Relaxed structures from a DFT study of an O vacancy holding one H in amorphous Ga-Zn oxide (Ga:Zn = 1:1)

They can include metastable forms and reference structures, such as a clean host or a free molecule. Learned potentials proposed many of the starting structures, and made any amorphous part.

A periodic cell (Ga36HO89Zn36, charge -1), relaxed in HSE06:
162
Lattice="12.5286 0 0 0 12.5286 0 0 0 12.5286" pbc="T T T"
Ga 11.903 6.19 0.014
O 8.813 9.941 0.048
Zn 9.116 4.474 0.108
O 2.417 2.52 0.159
O 4.302 0.38 0.397
O 7.318 0.976 0.413
O 1.533 8.685 0.4
Ga 2.832 7.317 0.473
O 9.988 2.744 0.566
Ga 11.847 2.933 0.553
O 3.304 5.369 0.607
O 4.309 8.465 0.77
O 12.52 4.712 1.037
O 5.443 3.625 1.084
O 11.449 7.574 1.149
O 12.029 10.478 1.064
Ga 6.869 6.43 1.411
O 0.079 1.699 1.632
O 8.024 5.027 1.611
Ga 7.878 9.602 1.596
Zn 6.503 2.153 1.718
O 8.062 7.76 1.74
Ga 0.237 8.837 1.666
Zn 12.034 12.309 1.896
Ga 4.267 4.63 2.136
Ga 4.376 9.643 2.15
O 6.15 10.171 2.079
Zn 1.842 2.232 2.162
Zn 9.887 7.022 2.247
O 1.937 6.909 2.259
O 10.126 0.085 2.384
Zn 4.204 0.203 2.376
Ga 1.197 5.253 2.416
O 3.278 11.032 2.441
Zn 9.789 1.973 2.473
O 5.413 6.256 2.529
O 2.519 4.039 2.75
O 6.013 0.645 2.976
O 7.875 2.617 3.099
O 8.54 10.165 3.202
Ga 8.533 4.389 3.3
O 10.13 5.332 3.283
O 3.08 1.393 3.369
O 0.757 9.176 3.424
Zn 11.217 3.544 3.601
Zn 6.542 11.295 3.637
O 0.402 12.203 3.626
O 5.046 3.784 3.685
Zn 1.849 10.992 3.742
O 4.059 8.69 3.768
Ga 9.527 11.623 3.759
Ga 5.428 7.454 3.924
Zn 2.167 7.886 3.95
O 10.456 7.912 3.871
O 0.304 5.202 4.07
Ga 7.025 1.486 4.375
Ga 3.917 2.532 4.496
Zn 8.763 8.588 4.471
O 0.169 2.556 4.589
O 6.849 8.283 4.616
Zn 11.708 9.217 4.562
O 7.593 5.209 4.678
O 8.023 12.387 4.651
Ga 12.247 0.805 4.845
Zn 11.193 6.287 4.785
O 10.569 10.694 4.944
H 10.6 0.874 4.952
Ga 5.835 4.809 4.976
Ga 1.163 3.959 5.193
O 4.729 6.295 5.174
O 5.326 1.67 5.415
O 5.591 11.184 5.362
Zn 4.247 9.821 5.524
O 2.483 10.59 5.539
O 2.882 3.553 5.584
O 7.814 2.354 5.899
O 2.218 7.547 5.882
O 11.927 7.889 6.162
Zn 4.618 0.027 6.305
Zn 9.507 1.589 6.281
Zn 8.577 5.799 6.347
O 10.467 5.345 6.358
O 8.977 7.827 6.4
O 0.004 0.004 6.53
Zn 6.874 8.149 6.547
Zn 7.431 11.678 6.454
O 5.575 4.038 6.583
Ga 3.792 6.971 6.634
Zn 10.818 11.289 6.722
O 2.859 0.451 6.882
O 0.819 4.405 6.949
Ga 1.606 11.503 6.881
Ga 6.327 2.363 7.006
O 4.742 8.519 6.965
Ga 0.983 8.268 7.074
O 10.875 2.536 7.208
O 9.264 12.397 7.229
Ga 11.535 4.232 7.324
O 6.946 6.345 7.383
Ga 10.515 8.032 7.368
O 7.15 9.921 7.446
O 0.486 10.034 7.399
Zn 2.842 4.081 7.472
O 6.309 0.508 7.564
Zn 11.953 1.211 8.007
O 3.845 5.71 7.95
O 10.319 9.831 7.992
Ga 5.694 5.103 8.113
O 3.756 2.613 8.394
Ga 2.498 1.24 8.526
Zn 5.41 9.323 8.589
Ga 8.588 9.861 8.588
O 6.407 3.215 8.742
O 1.35 7.69 8.74
O 1.709 11.821 8.814
O 4.807 11.15 8.863
O 0.903 2.039 8.973
O 10.905 7.286 8.998
Zn 9.428 0.253 9.15
O 8.895 5.206 9.133
Zn 12.298 10.731 9.108
O 11.707 4.499 9.167
Ga 6.349 12.154 9.203
Zn 7.722 6.761 9.259
O 11.4 12.456 9.427
Zn 8.207 3.47 9.608
O 8.004 11.362 9.611
Ga 4.984 2.385 9.755
Ga 10.488 5.711 9.844
O 6.04 5.784 9.788
O 8.295 8.512 9.785
Ga 3.236 11.461 9.771
Zn 2.021 6.367 9.945
O 9.099 1.842 10.042
Ga 0.486 3.541 10.004
Zn 12.405 8.085 10.03
O 3.349 0.804 10.232
O 5.992 0.96 10.415
O 2.025 4.429 10.36
O 5.613 8.613 10.363
Zn 12.497 0.728 10.8
O 12.049 9.823 10.824
Ga 5.139 6.927 10.879
O 4.645 3.649 11.037
O 0.378 6.586 11.134
Zn 7.518 9.764 11.103
O 2.943 10.33 11.086
O 3.358 7.04 11.165
O 12.232 2.585 11.335
O 7.693 3.695 11.544
O 10.35 5.623 11.7
Zn 4.577 9.646 11.729
O 6.062 10.908 11.674
Zn 8.625 1.815 11.862
Ga 3.013 4.043 11.879
Ga 2.755 0.843 12.038
Ga 6.074 4.309 12.016
Zn 1.185 10.383 11.964
O 1.199 12.394 11.97
Ga 5.948 0.119 12.137
O 6.132 6.168 12.291
Zn 10.69 9.95 12.29

A periodic cell (Ga36HO89Zn36, charge +1), relaxed in r2SCAN:
162
Lattice="12.5286 0 0 0 12.5286 0 0 0 12.5286" pbc="T T T"
Ga 2.644 7.353 0.022
Zn 9.168 4.594 0.146
Ga 11.98 6.279 0.065
O 2.486 2.579 0.241
O 4.476 0.49 0.457
O 7.495 1.156 0.538
O 3.339 5.539 0.474
O 4.3 8.36 0.524
O 9.926 2.787 0.597
Ga 11.798 3.014 0.551
O 1.848 8.993 0.613
O 5.574 3.91 0.998
O 12.213 10.498 1.049
O 12.405 4.772 1.084
O 11.39 7.767 1.051
Ga 7.563 9.88 1.248
Ga 6.984 6.56 1.425
O 7.975 8.073 1.657
Ga 0.388 8.773 1.7
Zn 6.227 2.315 1.764
O 8.459 5.423 1.791
Zn 8.991 1.485 1.857
O 12.493 2.055 1.919
Ga 4.332 4.884 2.047
Zn 9.736 7.427 2.039
Ga 4.012 9.456 1.974
Zn 1.854 2.362 2.139
O 1.534 7.027 2.193
Zn 11.783 11.921 2.346
Zn 4.112 0.192 2.385
Ga 1.12 5.271 2.425
O 5.849 9.576 2.415
O 3.2 11.038 2.37
O 5.522 6.416 2.526
O 7.996 11.13 2.497
O 2.601 4.199 2.636
H 10.527 10.752 2.721
O 5.929 0.729 2.935
O 7.801 2.625 3.036
O 10.234 0.678 3.068
O 3.061 1.48 3.406
Zn 11.249 2.421 3.446
Ga 8.541 4.313 3.373
O 0.623 9.165 3.546
Zn 6.318 11.223 3.494
O 5.136 3.945 3.606
O 10.305 4.089 3.664
Ga 5.55 7.888 3.701
O 3.787 8.636 3.74
Zn 1.794 10.799 3.665
Ga 9.357 11.546 3.669
O 0.573 12.255 3.694
O 10.287 7.448 3.88
Zn 1.995 7.692 3.981
O 0.397 5.331 4.144
Ga 6.991 1.444 4.377
Ga 3.935 2.77 4.4
Zn 11.51 8.921 4.538
Zn 11.027 5.711 4.575
O 7.708 5.278 4.713
O 6.953 8.496 4.703
O 0.169 2.457 4.753
Zn 8.855 8.459 4.803
O 7.968 12.386 4.811
Ga 5.898 5.003 4.95
O 9.982 10.21 4.966
Ga 0.788 0.798 5.126
O 4.945 6.574 5.122
Ga 1.079 3.997 5.204
O 5.276 11.258 5.172
O 5.162 1.664 5.377
O 2.891 3.873 5.396
Zn 3.898 0.083 5.472
Zn 4.119 9.721 5.491
O 2.528 10.866 5.552
O 7.658 2.461 5.857
O 2.242 7.551 5.912
O 2.314 1.052 6.189
O 11.926 7.996 6.239
Zn 6.915 11.614 6.302
O 5.485 4.112 6.513
O 10.535 5.416 6.466
Zn 8.614 5.742 6.499
Zn 10.634 11.197 6.488
O 12.458 12.246 6.512
Zn 9.192 1.696 6.586
Ga 3.869 6.982 6.559
Zn 6.754 8.089 6.572
O 8.959 7.766 6.672
Ga 6.102 2.354 6.949
O 0.852 4.276 7.011
O 4.686 8.593 7.037
Ga 1.445 11.2 6.995
O 10.838 2.497 7.131
Ga 0.983 8.068 7.171
Zn 2.941 4.058 7.307
Ga 11.546 4.16 7.343
O 9.63 0.021 7.354
O 6.877 6.303 7.396
O 7.102 9.958 7.361
Ga 10.582 7.913 7.5
O 6.505 0.587 7.566
Zn 11.726 1.014 7.942
O 3.833 5.717 7.938
O 0.745 9.797 7.879
O 10.384 9.829 7.978
Ga 2.353 1.369 8.068
O 3.8 2.497 8.19
Ga 5.676 5.05 8.16
Ga 8.588 9.836 8.428
O 2.343 12.06 8.37
Zn 5.457 9.417 8.613
O 6.289 3.207 8.743
O 1.304 7.24 8.722
O 0.804 1.905 8.921
O 8.908 5.204 9.015
O 5.092 11.226 9.112
O 11.689 4.429 9.194
Zn 7.71 6.748 9.204
O 11.063 7.29 9.158
Zn 11.882 10.432 9.214
Ga 6.589 12.307 9.19
Zn 9.553 0.145 9.309
Zn 8.159 3.489 9.477
Zn 2.533 6.091 9.539
O 11.495 12.327 9.548
O 8.379 8.456 9.605
O 8.106 11.292 9.619
Ga 4.876 2.261 9.803
Ga 10.484 5.684 9.81
Ga 3.458 11.7 9.778
O 9.041 1.849 9.904
O 6.036 5.787 9.861
Ga 0.495 3.448 9.961
Zn 0.237 7.918 10.174
O 3.478 0.998 10.3
O 2.035 4.355 10.327
O 5.829 8.802 10.44
O 6.161 0.942 10.571
Zn 0.09 0.706 10.796
O 3.488 7.124 10.838
O 12.219 9.636 10.927
O 4.639 3.646 11.005
Ga 5.287 7.12 10.966
Zn 7.7 9.657 11.008
O 3.082 10.552 11.081
O 12.271 2.558 11.38
O 7.789 3.855 11.482
Zn 8.571 1.987 11.695
O 10.498 5.646 11.669
O 0.911 6.802 11.668
Ga 6.109 4.478 11.795
Zn 4.683 9.804 11.756
Ga 3.022 4.093 11.883
O 1.346 12.505 11.996
Ga 2.903 0.925 12.084
Zn 1.273 10.533 12.055
Ga 6.156 0.106 12.298
O 6.348 6.292 12.268
Zn 10.829 9.761 12.375
O 8.953 9.912 12.44
O 6.375 10.786 12.371

A periodic cell (Ga36HO89Zn36, charge +1), relaxed in HSE06:
162
Lattice="12.5286 0 0 0 12.5286 0 0 0 12.5286" pbc="T T T"
Ga 2.636 7.352 0.033
Zn 9.169 4.596 0.147
Ga 11.98 6.281 0.07
O 2.494 2.577 0.226
O 4.47 0.483 0.449
O 7.485 1.147 0.535
O 3.337 5.535 0.475
O 9.93 2.785 0.595
Ga 11.799 3.025 0.55
O 4.269 8.378 0.553
O 1.801 8.975 0.567
O 5.553 3.888 1.008
O 12.202 10.506 1.046
O 12.405 4.779 1.088
O 11.393 7.763 1.055
Ga 7.57 9.885 1.243
Ga 6.979 6.561 1.417
O 7.976 8.069 1.617
Ga 0.378 8.788 1.686
Zn 6.231 2.298 1.767
O 8.433 5.41 1.786
Zn 8.987 1.482 1.857
O 12.497 2.075 1.915
Ga 4.328 4.884 2.048
Zn 9.735 7.452 2.042
Ga 4.056 9.461 2.01
Zn 1.863 2.377 2.123
O 1.548 7.028 2.192
Zn 4.104 0.193 2.374
Ga 1.123 5.28 2.424
O 5.878 9.576 2.428
O 3.216 11.023 2.388
Zn 11.787 11.922 2.353
O 5.524 6.415 2.522
O 8.019 11.123 2.491
O 2.6 4.208 2.628
H 10.543 10.731 2.742
O 5.923 0.717 2.945
O 7.795 2.613 3.04
O 10.231 0.672 3.065
O 3.064 1.487 3.394
Zn 11.258 2.422 3.443
Ga 8.528 4.306 3.363
O 0.624 9.165 3.531
Zn 6.343 11.23 3.5
O 5.127 3.951 3.611
O 10.289 4.082 3.647
Ga 5.56 7.862 3.718
Zn 1.796 10.8 3.671
Ga 9.366 11.544 3.667
O 0.58 12.257 3.699
O 3.815 8.633 3.757
O 10.284 7.448 3.879
Zn 2.007 7.711 3.973
O 0.393 5.312 4.134
Ga 6.987 1.435 4.381
Ga 3.936 2.766 4.392
Zn 11.515 8.91 4.536
Zn 11.023 5.695 4.561
O 7.7 5.254 4.711
O 6.966 8.463 4.703
O 0.162 2.449 4.765
Zn 8.869 8.47 4.826
O 7.956 12.372 4.799
Ga 5.894 4.992 4.956
O 9.989 10.216 4.97
Ga 0.792 0.797 5.128
O 4.945 6.562 5.13
Ga 1.075 3.988 5.2
O 5.281 11.258 5.179
O 5.162 1.668 5.375
O 2.881 3.852 5.386
Zn 3.908 0.083 5.485
Zn 4.127 9.726 5.502
O 2.532 10.866 5.559
O 7.654 2.442 5.859
O 2.245 7.563 5.914
O 2.312 1.038 6.198
O 11.928 8.01 6.254
Zn 6.91 11.616 6.311
O 5.482 4.106 6.517
O 10.536 5.4 6.452
Zn 8.62 5.743 6.48
Zn 10.635 11.199 6.497
O 12.463 12.25 6.513
Zn 9.204 1.71 6.59
Ga 3.867 6.986 6.558
Zn 6.755 8.083 6.573
O 8.97 7.761 6.684
Ga 6.104 2.353 6.948
O 0.851 4.274 7.001
O 4.694 8.584 7.041
Ga 1.452 11.216 6.995
O 10.839 2.509 7.15
Ga 0.988 8.084 7.172
O 9.633 0.029 7.35
Zn 2.953 4.06 7.29
Ga 11.552 4.168 7.345
O 6.886 6.291 7.389
O 7.106 9.951 7.363
Ga 10.586 7.926 7.51
O 6.492 0.588 7.572
Zn 11.732 1.019 7.939
O 3.835 5.72 7.929
O 0.744 9.814 7.866
O 10.374 9.832 7.984
Ga 2.353 1.369 8.074
O 3.79 2.499 8.195
Ga 5.677 5.053 8.155
Ga 8.582 9.833 8.433
O 2.349 12.065 8.372
Zn 5.459 9.418 8.619
O 6.28 3.208 8.739
O 1.317 7.268 8.722
O 0.81 1.913 8.925
O 8.919 5.197 9.039
O 5.09 11.227 9.105
O 11.705 4.443 9.192
Zn 7.721 6.737 9.196
O 11.063 7.286 9.158
Zn 11.883 10.449 9.205
Ga 6.582 12.309 9.191
Zn 9.547 0.149 9.303
Zn 8.143 3.491 9.495
Zn 2.532 6.107 9.544
O 11.489 12.341 9.548
O 8.365 8.457 9.603
O 8.097 11.294 9.61
Ga 4.873 2.268 9.801
Ga 10.494 5.683 9.816
O 6.036 5.797 9.845
Ga 3.465 11.705 9.774
O 9.01 1.839 9.91
Ga 0.502 3.457 9.96
Zn 0.236 7.917 10.181
O 3.482 1 10.294
O 2.039 4.361 10.327
O 5.82 8.791 10.446
O 6.146 0.934 10.569
Zn 0.086 0.727 10.793
O 3.49 7.124 10.856
O 12.21 9.644 10.911
O 4.643 3.649 11.006
Ga 5.286 7.104 10.953
Zn 7.694 9.66 11.007
O 3.091 10.568 11.078
O 12.273 2.577 11.38
O 7.776 3.855 11.499
Zn 8.572 1.995 11.707
O 10.502 5.646 11.672
O 0.903 6.785 11.661
Ga 6.099 4.461 11.825
Zn 4.672 9.785 11.759
Ga 3.023 4.096 11.88
Zn 1.271 10.536 12.035
O 1.348 12.51 11.978
Ga 2.904 0.925 12.072
Ga 6.148 0.1 12.292
O 6.321 6.276 12.272
Zn 10.829 9.781 12.36
O 8.951 9.922 12.432
O 6.37 10.785 12.374

A periodic cell (Ga36HO89Zn36, charge +1), relaxed in r2SCAN:
162
Lattice="12.5286 0 0 0 12.5286 0 0 0 12.5286" pbc="T T T"
Ga 11.993 6.327 0.101
O 2.423 2.584 0.187
Zn 9.166 4.615 0.156
Ga 2.543 7.408 0.198
O 4.4 0.45 0.48
O 7.45 1.15 0.541
O 3.392 5.509 0.483
Ga 11.731 3.061 0.632
O 4.146 8.487 0.644
O 1.606 9.097 0.563
O 9.874 2.795 0.674
O 5.635 3.915 1.011
O 12.438 4.78 1.119
O 11.39 7.779 1.112
Ga 7.564 9.928 1.256
O 11.75 10.625 1.259
Ga 7.008 6.596 1.452
O 7.973 8.113 1.72
Ga 0.191 9.057 1.683
Zn 6.225 2.308 1.779
O 8.479 5.445 1.814
Zn 8.947 1.434 1.858
O 12.448 1.909 1.887
Ga 4.375 4.895 2.025
Zn 1.849 2.377 2.076
O 1.796 6.974 2.107
Zn 9.736 7.457 2.058
Ga 4.108 9.536 2.138
Zn 12.001 12.362 2.058
O 5.928 9.831 2.343
Zn 4.072 0.157 2.41
Ga 1.219 5.284 2.414
O 5.537 6.423 2.533
O 8.223 11.142 2.465
O 3.168 11.018 2.63
O 2.661 4.151 2.661
O 5.906 0.732 2.96
O 10.237 0.618 3.055
O 7.813 2.613 3.063
O 3.05 1.526 3.335
Ga 8.565 4.311 3.371
Zn 11.252 2.391 3.506
O 0.638 9.087 3.492
Zn 6.421 11.292 3.517
O 5.188 3.953 3.607
O 10.329 4.051 3.66
O 0.338 12.079 3.715
O 3.908 8.604 3.809
Ga 9.319 11.679 3.796
O 10.31 7.448 3.903
Ga 5.547 7.712 3.871
Zn 1.739 10.762 3.936
Zn 2.049 7.678 3.962
O 0.41 5.292 4.089
Ga 3.892 2.839 4.302
Ga 6.947 1.513 4.408
Zn 11.573 8.898 4.545
Zn 11.058 5.698 4.559
O 0.269 2.408 4.689
O 7.756 5.261 4.736
O 6.978 8.458 4.707
Zn 8.883 8.442 4.806
O 10.098 10.323 4.808
O 7.832 12.38 4.789
Ga 5.969 4.923 5.003
Ga 0.76 0.699 5.056
Ga 1.081 4.007 5.221
O 4.995 6.474 5.205
O 5.297 11.159 5.234
Zn 4.137 0.133 5.367
O 5.153 1.748 5.359
O 2.881 3.807 5.441
O 2.321 12.331 5.511
Zn 4.061 9.716 5.574
O 2.182 7.164 5.848
O 7.652 2.456 5.906
O 2.13 9.807 5.897
O 12.026 8.158 6.273
O 10.556 5.398 6.437
Zn 6.937 11.612 6.386
Zn 10.686 11.256 6.487
O 5.496 4.107 6.565
Zn 8.664 5.795 6.551
Ga 3.818 6.901 6.581
Zn 6.75 8.081 6.599
O 12.413 12.33 6.554
Zn 9.21 1.737 6.651
O 9.047 7.811 6.681
H 1.72 1.83 6.762
Ga 6.09 2.371 7.013
O 0.83 4.296 7.016
Ga 1.202 8.382 7.032
Ga 1.496 11.251 6.95
O 4.688 8.498 7.063
O 10.859 2.495 7.199
O 9.395 12.469 7.247
Zn 2.915 4.071 7.352
Ga 11.548 4.19 7.385
O 6.92 6.302 7.435
O 7.084 9.927 7.378
Ga 10.687 8.016 7.512
O 6.4 0.594 7.586
Zn 11.879 1.097 8.006
O 3.843 5.688 8.011
O 10.363 9.901 7.965
O 0.693 10.003 8.036
Ga 2.301 1.502 8.186
O 3.846 2.529 8.246
Ga 5.684 5.061 8.205
O 2.476 12.184 8.244
Ga 8.581 9.852 8.435
O 1.47 7.515 8.648
Zn 5.41 9.373 8.63
O 6.327 3.24 8.788
O 8.944 5.267 9.049
O 5.113 11.193 9.139
Zn 9.512 0.196 9.198
O 0.797 1.911 9.216
O 11.693 4.489 9.229
O 11.127 7.353 9.171
Zn 11.842 10.557 9.237
Ga 6.572 12.313 9.21
Zn 7.704 6.777 9.252
Zn 8.198 3.549 9.489
Zn 2.486 6.228 9.572
O 8.362 8.488 9.629
O 8.094 11.319 9.612
O 11.421 12.432 9.569
Ga 3.473 11.741 9.702
Ga 4.886 2.281 9.835
Ga 10.512 5.772 9.848
O 9.001 1.867 9.899
O 6.031 5.807 9.911
Ga 0.461 3.535 10.091
Zn 0.303 8.026 10.112
O 3.453 1.008 10.325
O 2.021 4.442 10.343
O 5.762 8.793 10.472
O 6.135 0.959 10.582
Zn 0.022 0.789 10.865
O 4.651 3.652 11.04
Ga 5.226 7.115 11.009
O 3.431 7.171 10.971
Zn 7.587 9.692 10.986
O 12.152 9.719 10.959
O 3.059 10.614 11.018
O 12.171 2.64 11.465
O 7.799 3.884 11.493
Zn 8.504 1.99 11.686
O 10.507 5.679 11.71
O 0.882 6.848 11.65
Ga 6.118 4.515 11.804
Zn 4.607 9.811 11.789
Ga 3.025 4.115 11.873
Zn 1.282 10.535 11.864
Ga 2.84 0.901 12.082
O 1.242 12.504 12.093
Ga 6.087 0.113 12.296
O 6.333 6.331 12.31
Zn 10.716 9.874 12.29
O 6.327 10.817 12.307
O 8.859 9.905 12.399

A periodic cell (Ga36HO89Zn36, charge +1), relaxed in HSE06:
162
Lattice="12.5286 0 0 0 12.5286 0 0 0 12.5286" pbc="T T T"
Ga 11.994 6.331 0.106
O 2.431 2.583 0.176
Zn 9.165 4.622 0.155
Ga 2.543 7.409 0.204
O 4.402 0.448 0.469
O 7.445 1.141 0.539
O 3.386 5.503 0.487
Ga 11.732 3.069 0.632
O 1.597 9.092 0.559
O 9.877 2.796 0.672
O 4.136 8.494 0.654
O 5.609 3.889 1.018
O 12.435 4.786 1.121
O 11.391 7.776 1.119
Ga 7.57 9.936 1.248
O 11.754 10.627 1.261
Ga 6.998 6.598 1.444
O 7.968 8.11 1.684
Ga 0.188 9.057 1.677
Zn 6.227 2.29 1.78
O 8.455 5.438 1.81
Zn 8.947 1.44 1.861
O 12.447 1.924 1.887
Ga 4.366 4.886 2.025
Zn 1.855 2.386 2.064
O 1.799 6.97 2.111
Zn 9.729 7.472 2.058
Ga 4.131 9.531 2.149
Zn 11.994 12.359 2.079
O 5.937 9.863 2.317
Zn 4.064 0.154 2.394
Ga 1.215 5.287 2.415
O 5.535 6.411 2.53
O 8.238 11.127 2.47
O 3.187 11.004 2.649
O 2.652 4.156 2.655
O 5.899 0.725 2.973
O 10.236 0.612 3.055
O 7.807 2.606 3.066
O 3.057 1.529 3.318
Ga 8.551 4.307 3.361
Zn 11.26 2.4 3.505
O 0.631 9.085 3.483
Zn 6.428 11.3 3.512
O 5.176 3.951 3.611
O 10.311 4.049 3.645
O 0.36 12.086 3.718
O 3.931 8.594 3.81
Ga 9.318 11.678 3.798
O 10.302 7.449 3.901
Ga 5.541 7.669 3.888
Zn 1.742 10.757 3.936
Zn 2.055 7.692 3.957
O 0.405 5.274 4.084
Ga 3.894 2.825 4.299
Ga 6.945 1.508 4.412
Zn 11.574 8.883 4.546
Zn 11.052 5.687 4.551
O 0.261 2.4 4.703
O 7.741 5.239 4.732
O 6.978 8.421 4.696
Zn 8.888 8.456 4.818
O 10.101 10.328 4.808
O 7.836 12.38 4.785
Ga 5.959 4.904 5.009
Ga 0.767 0.699 5.062
Ga 1.079 3.997 5.219
O 4.982 6.45 5.214
O 5.303 11.155 5.235
Zn 4.151 0.128 5.378
O 5.159 1.75 5.359
O 2.873 3.782 5.43
O 2.331 12.37 5.54
Zn 4.068 9.707 5.572
O 7.652 2.445 5.909
O 2.19 7.197 5.851
O 2.135 9.834 5.883
O 12.024 8.167 6.284
O 10.552 5.383 6.428
Zn 6.932 11.612 6.386
Zn 8.664 5.797 6.531
Zn 10.686 11.257 6.493
O 5.495 4.097 6.572
Ga 3.815 6.903 6.588
Zn 6.751 8.077 6.594
O 12.418 12.332 6.552
Zn 9.22 1.741 6.654
O 9.055 7.808 6.682
H 1.697 1.859 6.796
Ga 1.502 11.266 6.948
Ga 6.099 2.369 7.014
O 0.827 4.302 7.004
Ga 1.2 8.396 7.035
O 4.696 8.49 7.062
O 10.861 2.506 7.214
O 9.406 12.476 7.249
Zn 2.927 4.057 7.335
Ga 11.553 4.196 7.386
O 6.924 6.294 7.429
O 7.091 9.922 7.373
Ga 10.686 8.024 7.518
O 6.398 0.594 7.587
Zn 11.892 1.105 8.001
O 3.842 5.683 8.002
O 10.357 9.901 7.97
O 0.695 10.014 8.019
Ga 2.302 1.499 8.207
Ga 5.685 5.064 8.202
O 3.843 2.524 8.255
O 2.468 12.185 8.258
Ga 8.578 9.853 8.436
O 1.479 7.534 8.649
Zn 5.415 9.375 8.631
O 6.323 3.242 8.785
O 8.95 5.262 9.076
O 5.11 11.195 9.125
Zn 9.513 0.199 9.201
O 0.801 1.919 9.231
O 11.704 4.5 9.227
Zn 7.71 6.768 9.247
O 11.124 7.35 9.17
Zn 11.849 10.569 9.23
Ga 6.566 12.314 9.208
Zn 8.185 3.549 9.509
Zn 2.488 6.238 9.573
O 8.348 8.491 9.62
O 8.086 11.322 9.599
O 11.422 12.441 9.565
Ga 3.479 11.741 9.703
Ga 4.887 2.286 9.833
O 8.98 1.86 9.907
O 6.029 5.816 9.897
Ga 10.518 5.771 9.852
Ga 0.461 3.542 10.095
Zn 0.3 8.026 10.116
O 3.459 1.006 10.321
O 2.014 4.452 10.353
O 5.757 8.78 10.471
O 6.123 0.955 10.575
Zn 0.024 0.803 10.863
O 12.155 9.73 10.949
O 4.65 3.656 11.037
Ga 5.226 7.103 11.001
O 3.434 7.164 10.983
Zn 7.591 9.698 10.982
O 3.07 10.619 11.017
O 12.17 2.653 11.469
O 7.787 3.883 11.511
Zn 8.515 2 11.7
O 10.513 5.681 11.712
O 0.877 6.854 11.657
Ga 6.107 4.497 11.83
Zn 4.61 9.799 11.786
Ga 3.025 4.118 11.87
Zn 1.292 10.536 11.861
Ga 2.845 0.903 12.072
O 1.253 12.508 12.078
Ga 6.085 0.111 12.286
O 6.311 6.311 12.312
Zn 10.722 9.898 12.286
O 6.33 10.822 12.288
O 8.862 9.919 12.395
